Relaxed surfaces of In2GeS (I-42d)

Miller indices refer to the conventional cell with roughly a = 6.0 Å, c = 12.3 Å. A slab's termination, or an adsorbate's site, needn't be the most stable one. Unless it was free, the lattice is the bulk crystal's, which may come from another functional.

A (110) slab (6 Ge, 12 In and 6 S atoms), relaxed in r2SCAN:
24
Lattice="7.4825 0 0 -2.6551 6.9956 0 0 0 25.0337" pbc="T T F"
Ge -1.196 3.267 6.632
S 3.678 0.092 7.32
In -1.092 5.726 7.63
In 3.976 2.64 7.714
In -0.143 2.705 9.057
S 7.443 0.027 9.241
Ge 2.286 3.577 9.43
In 2.283 6.171 9.385
S 6.047 3.562 11.322
Ge 3.699 0.083 11.491
In 3.522 2.68 11.545
In -1.416 6.197 11.467
Ge 7.44 0.083 13.543
In -0.219 2.68 13.488
In 2.325 6.197 13.566
S 2.305 3.562 13.711
Ge 6.027 3.577 15.604
In -1.458 6.171 15.648
S 3.702 0.027 15.793
In 3.598 2.705 15.976
In 0.235 2.64 17.319
In 2.65 5.726 17.404
S 7.42 0.092 17.714
Ge 2.545 3.267 18.401

A (102) slab (10 Ge, 20 In and 10 S atoms), relaxed in r2SCAN:
40
Lattice="6.0101 0 0 0 17.2104 0 0 0 23.0127" pbc="T T F"
Ge 3.214 6.409 6.569
Ge 3.22 10.8 6.601
S 2.961 15.126 7.337
S 2.946 2.112 7.382
In 1.918 8.646 7.406
In 1.766 12.755 7.598
In 1.865 4.444 7.671
In 1.709 17.176 7.935
In 4.297 6.5 9.036
In 4.352 10.745 9.033
S 5.938 8.597 9.233
Ge 5.873 12.849 9.341
S 5.903 4.3 9.363
In 4.431 14.998 9.454
Ge 5.761 0.013 9.567
In 4.378 2.195 9.564
Ge 2.939 6.496 11.28
In 1.405 8.613 11.401
S 2.89 10.814 11.396
In 1.463 4.355 11.506
In 1.321 12.96 11.506
In 1.405 0.097 11.612
S 2.89 15.106 11.616
Ge 2.939 2.214 11.733
In 4.378 6.515 13.449
Ge 5.761 8.698 13.445
S 5.903 4.41 13.65
In 4.431 10.923 13.559
Ge 5.873 13.071 13.672
S 5.938 0.113 13.779
In 4.297 2.21 13.977
In 4.352 15.176 13.979
In 1.709 8.744 15.078
In 1.865 4.266 15.341
In 1.766 13.166 15.415
In 1.918 0.064 15.607
S 2.946 6.598 15.631
S 2.961 10.795 15.676
Ge 3.214 2.301 16.443
Ge 3.22 15.121 16.412

A (211) slab (8 Ge, 16 In and 8 S atoms), relaxed in r2SCAN with the first 12 atoms held:
32
Lattice="7.4825 0 0 0.2414 11.3214 0 0 0 24.473" pbc="T T F"
S 1.328 2.444 10.453
In 6.316 3.268 10.824
S 0.241 9.726 11.109
In 5.23 10.576 11.416
Ge 6.396 5.686 11.766
In 3.942 6.484 12.051
Ge 5.069 1.647 12.422
In 2.614 2.418 12.772
S 3.983 8.928 13.079
In 1.489 9.752 13.45
S 2.655 4.889 13.735
In 0.161 5.739 14.042
Ge 7.532 10.365 6.97
S 6.675 8.249 7.806
In 5.374 0.623 7.942
S 5.189 3.133 8.423
In 4.255 8.276 8.555
Ge 3.768 10.686 9.223
In 1.243 11.253 9.259
In 3.04 4.008 9.361
Ge 2.654 6.555 9.7
In 7.607 7.32 10.058
Ge 1.389 0.851 14.498
In 6.427 1.679 14.67
Ge 7.568 8.179 15.018
S 6.543 4.063 15.627
In 5.07 8.899 15.615
In 3.251 1.839 16.097
In 4.085 4.719 16.113
S 5.1 0.111 16.31
In 1.964 7.697 16.682
Ge 4.276 7.069 17.56

A (101) slab (12 Ge, 24 In and 12 S atoms), relaxed in r2SCAN with the first 22 atoms held:
48
Lattice="7.4825 0 0 -2.6551 11.0083 0 0 0 30.5442" pbc="T T F"
S 3.741 4.922 11.852
S -1.328 10.426 11.852
In 0.041 1.623 12.571
In 2.454 7.127 12.571
Ge 5.069 1.058 13.203
Ge 0 6.563 13.203
In 3.782 3.21 13.878
In -1.287 8.714 13.878
Ge 1.328 2.699 14.553
Ge 3.741 8.203 14.553
In 0.08 4.887 15.184
In 2.494 10.391 15.184
S 5.069 4.34 15.903
S 0 9.844 15.903
In 1.408 1.077 16.578
In 3.821 6.581 16.578
S 6.396 0.476 17.254
S 1.328 5.98 17.254
In 5.11 2.681 17.973
In 0.041 8.185 17.973
Ge 2.655 2.117 18.604
Ge 5.069 7.621 18.604
Ge 4.609 10.635 7.331
Ge 3.546 5.923 7.694
In 2.113 0.538 7.871
In 1.163 7.06 8.597
In 6.478 1.669 8.782
Ge 5.762 6.839 8.901
Ge 3.89 1.767 9.214
In 2.68 4.107 9.609
In 4.878 9.232 9.691
S 0.153 3.27 10.459
S 2.301 8.761 10.506
In 3.792 0.003 11.204
In -1.279 5.558 11.151
In 1.415 4.278 19.337
In 3.828 9.777 19.284
Ge 1.308 9.458 19.882
Ge 6.372 3.879 19.958
In 4.98 6 20.64
In 2.685 0.579 20.712
S -2.437 10.949 21.31
S 2.558 5.443 21.365
In 0.995 7.404 21.392
In 5.952 1.856 21.521
S -1.109 6.929 22.616
S 4.041 1.082 22.754
In 5.166 9.182 23.605
